Relaxed structures: amorphous Zr50Pb27Ti23 oxide

A learned potential made each cell by melting and quenching, and DFT then relaxed it at 0 K.

A cell of the glass, with its volume free (O62Pb10Ti8Zr18), relaxed in r2SCAN+rVV10:
98
Lattice="10.9637 0 0 0 10.9637 0 0 0 10.9637" pbc="T T T"
Zr 0.805 1.167 0.392
O 6.162 2.575 0.472
O 8.419 6.082 0.49
O 9.77 1.01 0.588
Zr 9.739 9.771 0.647
O 1.531 6.152 0.684
Zr 7.634 4.207 0.804
Pb 4.345 5.099 0.778
O 5.922 10.942 0.848
Pb 4.117 1.337 0.976
Zr 10.295 6.604 1.006
Pb 2.751 8.935 1.054
O 6.164 7.497 1.202
Ti 7.406 1.034 1.308
O 0.623 10.25 1.376
Zr 1.221 4.141 1.564
O 8.181 2.686 2.014
O 9.527 8.182 2.05
O 0.874 2.228 2.116
O 8.399 10.51 2.086
O 10.395 4.86 2.183
O 6.332 4.678 2.354
O 3.923 6.657 2.391
O 3.573 10.527 2.73
Ti 5.571 7.52 2.927
O 6.635 1.157 3.105
O 2.456 4.386 3.11
O 5.927 9.284 3.185
O 4.417 2.203 3.257
Zr 8.096 8.994 3.518
Pb 9.665 1.817 3.57
O 1.141 7.337 3.626
Zr 6.352 3.163 3.706
O 7.143 7.139 3.815
Pb 1.621 10.939 3.777
Zr 5.177 0.077 4.094
Zr 2.723 6.282 4.057
Pb 8.997 5.494 4.171
Zr 3.192 2.949 4.742
O 8.131 3.387 4.671
O 4.248 7.549 4.673
O 4.992 4.129 4.901
O 9.454 8.344 4.865
O 1.1 2.333 4.962
O 7.555 10.331 4.952
O 3.403 0.851 5.167
O 1.935 9.371 5.375
Zr 0.344 8.027 5.468
O 2.606 4.824 5.66
O 10.788 5.865 5.689
O 5.915 1.371 5.813
O 9.759 1.036 5.943
O 4.932 9.821 5.86
Ti 3.503 8.583 6.097
O 2.056 7.058 6.222
Ti 0.294 1.899 6.486
Zr 7.697 0.529 6.621
Pb 6.686 8.155 6.61
Ti 1.152 5.427 6.822
O 3.465 2.78 6.87
Pb 4.584 4.909 7.002
Zr 4.189 0.764 7.141
O 0.573 3.577 7.318
O 4.292 7.43 7.358
O 0.027 8.972 7.387
O 1.53 0.942 7.522
O 8.115 9.749 7.652
O 3.265 9.843 7.761
O 8.55 1.798 8.029
O 5.993 0.338 8.173
O 0.225 6.445 8.158
Pb 9.351 4.831 8.523
Zr 1.382 10.042 8.616
O 2.318 4.979 8.713
O 8.266 6.919 8.664
Zr 9.449 8.587 8.705
Zr 2.106 2.806 8.824
O 6.04 8.386 8.877
O 3.856 1.806 9.081
Ti 4.058 8.163 9.124
Pb 6.211 2.709 9.172
O 2.108 8.06 9.39
O 0.186 2.027 9.51
O 10.303 10.387 9.561
Ti 9.305 1.609 9.671
Ti 1.303 6.255 9.684
Zr 6.345 10.186 9.9
O 8.692 3.257 10.243
O 4.484 6.779 10.175
O 2.038 10.954 10.249
O 7.704 0.731 10.3
O 6.393 5.007 10.281
O 10.763 5.213 10.283
Zr 6.814 7.021 10.314
O 4.382 9.58 10.297
O 8.019 8.968 10.448
O 10.548 7.992 10.49
O 2.018 3.095 10.889

A cell of the glass, with its volume free (O64Pb10Ti9Zr18), relaxed in r2SCAN+rVV10:
101
Lattice="11.2983 0 0 0 11.2983 0 0 0 11.2983" pbc="T T T"
O 1.476 1.63 0.323
O 0.024 4.051 0.265
Ti 2.518 9.495 0.414
Pb 8.868 7.079 0.493
Pb 4.301 5.875 0.788
O 5.912 10.318 0.825
O 2.665 7.728 0.95
O 0.553 9.214 1.136
O 3.283 3.685 1.223
O 8.072 5.126 1.261
Pb 8.256 10.802 1.375
O 4.723 1.37 1.578
Ti 0.871 7.564 1.667
O 3.085 10.509 1.701
Zr 1.206 3.077 1.826
O 8.019 8.504 1.991
O 10.51 6.827 2.279
Zr 4.949 10.91 2.666
Zr 4.499 2.945 2.849
O 5.42 4.789 2.78
O 4.911 8.483 2.804
O 6.845 2.659 2.918
O 11.234 2.016 2.996
Zr 7.551 4.526 3.061
O 1.005 4.76 3.115
O 9.734 10.726 3.105
Pb 0.667 10.858 3.172
O 2.532 2.673 3.443
O 1.447 7.921 3.38
Zr 6.783 8.318 3.492
O 6.899 10.531 3.542
O 9.525 4.149 3.828
Zr 10.727 5.792 3.954
O 6.981 6.339 3.969
O 5.08 1.282 4.09
O 3.437 6.068 4.201
Zr 3.299 8.266 4.171
O 3.889 10.248 4.334
O 8.372 1.511 4.832
Ti 6.652 2.13 4.785
Zr 10.395 2.329 4.839
Zr 2.291 4.337 4.8
Zr 8.786 10.689 4.823
O 4.251 3.77 4.985
Zr 5.272 5.582 4.961
O 6.854 3.953 5.168
O 7.778 8.803 5.242
O 10.193 9.196 5.295
O 9.349 6.31 5.44
O 5.081 7.751 5.435
O 1.56 10.4 5.505
O 10.578 0.471 5.559
O 0.978 2.881 5.648
O 0.711 5.762 5.567
Pb 3.222 0.602 5.809
O 2.613 7.775 6.065
Ti 9.09 7.838 6.304
O 6.121 1.423 6.5
O 10.11 3.44 6.675
Zr 0.07 10.068 6.671
Pb 6.172 10.095 6.695
O 2.346 4.592 7.026
Pb 8.31 4.688 7.05
O 8.482 10.709 7.059
O 5.178 5.831 7.16
Zr 1.255 6.873 7.244
Ti 4.235 7.751 7.196
Ti 0.54 3.751 7.339
O 10.738 7.944 7.324
O 3.812 9.679 7.368
O 8.02 7.262 7.632
O 1.374 8.97 8.174
Ti 6.039 1.722 8.26
O 2.268 0.494 8.448
O 3.061 6.851 8.363
O 5.644 8.324 8.406
Zr 3.856 4.794 8.509
O 0.228 5.374 8.456
O 10.781 11.005 8.454
O 4.752 2.969 8.553
O 7.758 2.074 8.782
O 0.692 2.727 8.766
Ti 2.732 10.113 8.785
O 5.85 0.035 8.934
Zr 8.792 0.244 8.899
Zr 6.686 6.565 9.121
O 8.199 5.276 9.586
Pb 10.952 8.781 9.812
Zr 0.597 0.983 9.858
O 5.199 5.433 9.897
O 2.52 4.71 10.091
O 8.04 10.134 10.072
Ti 0.775 5.114 10.279
O 3.839 9.63 10.3
Zr 6.015 9.611 10.297
O 9.983 1.136 10.372
O 1.393 10.347 10.386
O 6.68 7.715 10.739
Pb 8.747 3.556 10.906
Pb 3.689 1.948 10.986
O 0.556 6.745 11.015

A cell of the glass, with its volume free (O64Pb10Ti8Zr19), relaxed in r2SCAN+rVV10:
101
Lattice="11.2177 0 0 0 11.2177 0 0 0 11.2177" pbc="T T T"
O 7.397 6.705 0.243
O 0.467 2.046 0.372
Pb 2.491 3.623 0.421
Zr 10.102 3.475 0.541
O 0.434 4.835 0.589
O 8.056 3.187 0.844
O 3.717 0.075 0.93
Ti 0.786 8.702 1.08
O 8.099 9.18 1.086
O 10.983 10.164 1.343
Zr 8.965 7.384 1.381
Pb 8.059 0.15 1.697
O 6.162 4.531 1.774
O 5.037 8.481 1.826
Pb 1.3 0.553 2.028
O 3.172 5.2 2.031
O 2.295 9.22 1.997
O 0.04 7.363 2.062
Ti 4.142 9.926 2.203
O 8.789 5.505 2.384
O 9.849 2.874 2.519
O 5.825 11.028 2.457
Zr 7.775 3.646 2.88
Zr 4.697 4.611 3.204
O 4.285 2.421 3.336
O 1.172 2.801 3.424
Pb 1.825 6.503 3.431
O 8.878 7.884 3.417
O 7.29 1.756 3.713
O 8.773 10.857 3.731
Ti 10.73 3.374 4.018
Pb 10.507 9.481 4.025
Zr 5.464 0.849 4.126
O 4.091 10.247 4.088
O 0.019 5.17 4.229
O 4.874 6.315 4.29
Pb 6.143 8.187 4.344
O 6.391 4.123 4.396
Zr 9.392 6.193 4.396
O 8.915 4.16 4.589
Zr 2.705 2.53 4.701
O 1.598 0.353 4.801
O 3.479 4.353 5.007
O 10.248 2.005 5.172
O 1.538 8.64 5.288
Zr 8.436 0.723 5.396
O 3.91 1.23 5.739
O 7.749 6.275 5.667
O 6.545 11.191 5.697
Zr 2.893 10.082 5.781
Ti 7.374 4.289 5.983
O 10.325 7.241 5.956
O 4.55 8.009 6.074
O 10.02 10.75 6.116
Zr 0.275 0.837 6.326
O 7.693 2.514 6.338
Zr 4.322 5.867 6.331
O 1.696 2.672 6.543
O 2.252 5.934 6.745
Zr 0.898 7.54 6.895
O 5.901 4.66 7.107
O 4.36 10.474 7.287
O 8.848 4.458 7.373
O 1.813 11.155 7.391
O 2.584 8.663 7.549
Pb 8.799 6.641 7.712
O 8.169 0.611 7.844
Zr 3.278 1.545 7.768
Ti 4.649 8.526 7.929
Zr 6.286 11.102 7.898
O 10.687 1.83 7.953
O 3.652 3.76 7.971
Zr 1.692 4.381 8.021
O 5.279 1.732 8.11
O 6.423 9.064 8.141
Zr 8.737 2.585 8.229
O 0.091 5.795 8.318
O 4.483 6.719 8.269
O 0.176 8.72 8.366
Ti 5.377 3.595 8.899
O 1.656 2.577 9.174
Zr 2.035 9.706 9.178
O 7.205 3.389 9.368
O 3.126 0.359 9.497
Pb 9.722 9.666 9.553
O 3.901 9.002 9.67
Ti 0.23 1.558 9.751
O 2.084 5.282 9.84
O 0.406 10.961 9.884
O 6.046 11.159 10.05
O 9.721 2.307 10.107
O 5.386 4.958 10.127
Zr 0.093 6.184 10.344
O 4.621 2.535 10.459
Ti 4.528 0.744 10.631
O 9.415 5.106 10.593
Pb 3.769 6.724 10.585
O 1.503 8.071 10.637
O 10.183 7.815 10.944
Pb 6.307 8.761 10.997
Zr 7.173 4.753 11.107

A cell of the glass, with its volume free (O64Pb10Ti9Zr18), relaxed in r2SCAN+rVV10:
101
Lattice="11.3103 0 0 0 11.3103 0 0 0 11.3103" pbc="T T T"
O 3.977 10.505 0.062
O 6.191 8.079 0.43
Zr 2.201 9.529 0.413
O 9.328 8.266 0.71
O 3.401 5.371 0.766
Pb 6.133 10.427 0.776
O 2.705 7.737 1.155
O 9.827 0.121 1.31
O 7.162 5.451 1.274
Pb 4.313 3.398 1.379
O 0.371 9.313 1.405
O 7.816 1.594 1.528
Zr 10.747 6.773 1.606
O 1.096 2.185 1.718
O 9.947 4.967 1.692
Ti 9.944 9.605 1.742
Zr 8.192 3.747 1.772
Ti 6.466 7.001 1.877
O 2.583 10.504 2.334
Zr 3.011 6.342 2.7
O 5.353 9.492 2.749
O 0.937 6.291 2.793
O 5.058 6.445 2.857
O 3.93 1.457 3.044
Zr 1.879 0.945 3.126
Zr 8.869 0.864 3.14
O 2.858 4.229 3.062
O 8.704 10.088 3.119
O 9.381 2.834 3.171
O 6.615 3.373 3.233
Pb 0.041 3.883 3.21
O 10.22 8.057 3.304
O 7.461 7.685 3.358
O 6.827 0.393 3.74
Ti 3.784 9.893 3.688
O 11.128 0.614 3.819
O 3.201 8.274 3.923
Zr 6.956 9.643 4.084
Zr 5.558 1.893 4.163
O 9.068 5.585 4.501
Ti 9.076 7.398 4.621
O 1.857 2.101 4.839
Pb 0.608 8.683 4.929
O 2.524 10.915 4.883
O 3.059 6.045 4.972
Zr 2.703 4.089 5.096
O 4.645 3.592 5.208
Pb 6.848 4.769 5.184
O 5.199 9.858 5.207
O 8.874 0.823 5.261
Pb 4.817 7.298 5.471
Ti 10.742 0.788 5.618
O 8.057 8.786 5.631
O 4.476 0.998 5.842
O 10.472 10.16 5.863
O 6.656 2.456 5.967
O 10.331 7.15 6.018
O 10.394 2.714 6.068
Ti 2.572 0.958 6.238
O 1.031 4.631 6.206
Zr 10.292 4.981 6.347
O 0.865 0.549 6.893
Zr 8.489 2.214 6.851
O 8.467 4.279 6.877
Ti 4.918 2.824 7.042
O 2.979 2.939 7.057
Zr 5.038 10.65 7.13
Zr 8.915 10 7.262
O 7.128 11.145 7.338
O 4.369 8.622 7.407
O 9.704 0.664 7.708
O 3.14 11.184 7.846
O 5.48 4.231 7.902
Pb 2.217 8.138 7.876
O 10.861 5.047 8.246
O 5.097 1.374 8.253
Zr 1.372 4.227 8.277
O 8.031 8.661 8.525
O 7.656 2.234 8.742
O 2.499 5.931 8.712
O 10.618 9.728 8.698
Zr 0.132 0.307 8.843
O 1.102 2.272 8.876
Ti 6.763 0.656 9.235
O 5.509 10.363 9.227
Pb 5.977 8.048 9.339
Pb 9.865 7.718 9.59
Zr 3.775 0.518 9.866
Pb 6.575 3.784 9.918
O 2.432 8.338 10.012
O 8.162 0.033 10.289
O 1.67 11.219 10.301
O 10.679 1.385 10.483
O 1.329 4.343 10.47
O 5.747 1.344 10.607
Zr 2.231 6.318 10.769
O 3.167 2.163 10.893
Zr 1.18 2.432 10.956
O 8.642 3.155 11.172
O 0.337 6.784 11.173
Ti 8.997 1.287 11.3

A cell of the glass, with its volume free (O64Pb10Ti8Zr19), relaxed in r2SCAN+rVV10:
101
Lattice="11.3091 0 0 0 11.3091 0 0 0 11.3091" pbc="T T T"
O 8.608 4.591 0.08
O 0.844 8.861 0.129
O 2.643 3.258 0.452
O 9.663 10.153 0.825
O 3.974 10.37 0.833
O 0.311 5.684 0.95
O 6.477 7.728 0.949
Pb 7.687 0.912 0.978
O 1.202 0.689 1.219
Zr 4.617 8.534 1.347
O 3.266 7.124 1.432
Pb 10.306 4.034 1.517
Pb 6.474 5.156 1.495
Zr 0.335 10.279 1.489
O 5.151 3.123 1.631
Zr 8.291 8.747 1.604
O 7.029 10.384 2.049
O 9.741 7.559 2.454
Pb 1.067 7.011 2.848
O 1.692 9.549 2.889
Pb 3.482 11.223 3.026
O 4.812 9.215 3.239
O 8.087 5.239 3.316
O 10.881 10.798 3.344
Pb 4.095 3.427 3.556
O 7.636 8.356 3.568
O 5.302 5.405 3.731
Ti 8.811 6.84 3.915
Zr 6.588 10.117 4.084
Pb 10.109 1.441 4.166
O 8.253 0.113 4.436
O 6.172 3.025 4.414
O 2.239 5.636 4.639
Ti 0.877 10.078 4.619
Ti 6.752 4.88 4.749
O 5.184 0.058 4.937
O 10.137 6.371 5.028
O 2.429 10.872 5.134
O 0.717 8.409 5.208
Pb 4.058 6.995 5.326
O 7.458 6.514 5.443
O 11.213 3.892 5.544
O 8.161 3.799 5.883
O 10.895 11.224 5.858
Ti 1.384 4.823 6.017
O 7.066 9.565 6.031
O 9.443 8.884 6.328
Zr 8.801 10.802 6.32
Zr 6.367 2.571 6.391
O 5.735 4.666 6.448
Zr 9.704 4.885 6.519
Zr 4.078 11.026 6.595
O 2.401 3.511 6.766
O 7.407 0.94 6.906
O 3.948 9.062 6.908
O 4.506 1.899 6.971
Zr 7.663 7.831 7.021
Zr 11.062 7.873 6.987
O 0.496 5.924 7.162
O 2.431 0.63 7.494
O 3.667 6.196 7.497
O 9.329 6.663 7.516
O 10.273 1.727 7.613
O 0.827 9.581 7.638
Zr 0.463 0.28 7.835
Ti 2.989 2.408 8.004
O 5.895 7.37 7.956
O 6.705 2.985 8.427
Zr 5.24 5.14 8.411
O 9.003 10.957 8.373
O 5.424 11.122 8.42
O 9.607 4.215 8.597
Zr 3.878 7.976 8.623
O 1.053 2.203 8.92
O 7.866 8.705 8.869
Zr 7.23 0.803 8.958
Ti 10.307 2.645 9.147
O 3.9 3.67 9.124
O 7.316 5.698 9.149
O 10.688 8.35 9.122
O 1.971 7.467 9.304
O 2.878 9.864 9.39
Ti 1.177 9.097 9.644
Ti 7.754 4.001 9.84
O 0.051 10.967 9.809
O 8.628 2.15 9.921
O 4.767 6.419 9.986
Zr 9.394 9.755 9.985
O 3.281 1.298 10.096
Zr 6.72 7.541 10.064
Pb 10.253 6.295 10.21
Zr 4.451 10.874 10.224
O 5.135 8.882 10.26
O 6.077 4.079 10.611
O 7.662 10.795 10.552
O 5.825 1.189 10.765
Zr 1.462 1.9 10.978
Zr 4.556 2.804 11.027
O 11.03 2.939 10.961
O 8.681 7.894 11.04
Pb 2.412 5.77 11.06

A cell of the glass, with its volume free (O64Pb10Ti9Zr18), relaxed in r2SCAN+rVV10:
101
Lattice="11.3175 0 0 0 11.3175 0 0 0 11.3175" pbc="T T T"
Pb 9.493 2.48 0.167
Zr 2.697 6.492 0.251
O 1.451 4.908 0.496
O 6.113 10.547 0.478
Zr 7.945 9.634 0.56
O 1.479 1.795 0.762
Pb 5.601 1.777 0.843
O 1.42 10.345 0.798
Ti 0.152 9.106 1.101
Zr 4.378 9.733 1.157
Pb 6.806 6.627 1.379
O 1.244 7.628 1.42
O 3.575 3.288 1.664
O 4.112 0.342 1.812
O 8.454 11.15 1.948
O 3.802 6.287 2.029
O 8.684 7.964 2.128
O 5.866 8.622 2.308
O 5.918 4.487 2.422
O 8.611 2.643 2.555
Pb 2.094 0.769 2.732
O 10.904 9.604 2.688
Ti 4.064 4.582 2.798
O 3.354 8.885 2.817
O 8.469 5.36 3.045
Ti 9.089 0.944 3.18
Ti 7.356 3.776 3.328
Ti 9.366 6.891 3.443
Zr 1.857 7.314 3.382
O 11.168 6.605 3.575
O 10.802 0.755 3.74
Pb 6.123 0.062 3.823
O 6.179 2.332 3.814
O 2.473 5.354 3.831
Zr 5.004 8.361 4.163
Ti 11.19 10.305 4.408
O 2.315 2.317 4.582
O 1.074 8.801 4.628
O 8.172 0.725 4.705
O 4.419 4.02 4.668
Pb 0.697 4.145 4.691
O 5.616 6.555 4.949
O 3.229 7.541 5.107
O 7.458 3.989 5.186
O 8.601 7.129 5.186
O 9.765 9.816 5.279
O 4.129 9.935 5.257
O 6.487 9.247 5.397
O 1.196 11.103 5.638
Zr 5.725 2.819 5.817
Zr 3.793 5.635 5.764
O 5.332 0.842 5.884
Zr 2.369 9.412 6.052
Zr 7.241 5.851 6.181
Zr 2.185 1.532 6.326
Pb 9.275 1.991 6.31
O 1.811 5.28 6.298
Zr 8.371 8.916 6.474
O 0.616 2.565 6.807
O 5.503 4.665 6.898
Zr 5.407 10.392 6.934
O 3.844 2.586 7.449
O 7.4 10.445 7.421
O 3.107 11.143 7.443
O 7.27 2.303 7.522
O 7.251 7.418 7.482
O 1.825 8.263 7.579
O 8.302 4.893 7.661
O 3.708 6.063 7.847
O 9.703 8.84 8.019
O 9.424 0.585 8.133
Zr 1.58 6.214 8.123
O 11.051 5.571 8.246
O 4.427 9.041 8.175
O 5.687 0.343 8.71
Ti 7.594 0.59 8.803
Pb 0.069 3.306 8.808
Zr 4.31 4.302 8.758
Zr 3.826 0.994 9.048
Ti 7.66 3.692 8.993
O 2.107 4.317 9.112
Pb 9.291 6.498 9.246
Pb 5.732 7.372 9.309
Zr 10.177 10.312 9.3
Zr 2.69 9.119 9.373
O 0.924 10.222 9.391
O 1.885 1.715 9.549
O 6.195 4.536 9.505
O 1.762 7.319 9.913
O 7.684 1.996 10.077
O 8.232 10.679 10.084
O 8.933 4.293 10.178
O 4.3 2.579 10.256
O 3.304 10.894 10.395
O 10.78 0.663 10.58
O 3.889 5.182 10.649
Ti 1.226 0.414 10.77
O 7.277 8.031 10.904
O 3.817 8.345 11.041
Zr 2.468 3.377 11.167
O 10.087 9.219 11.171
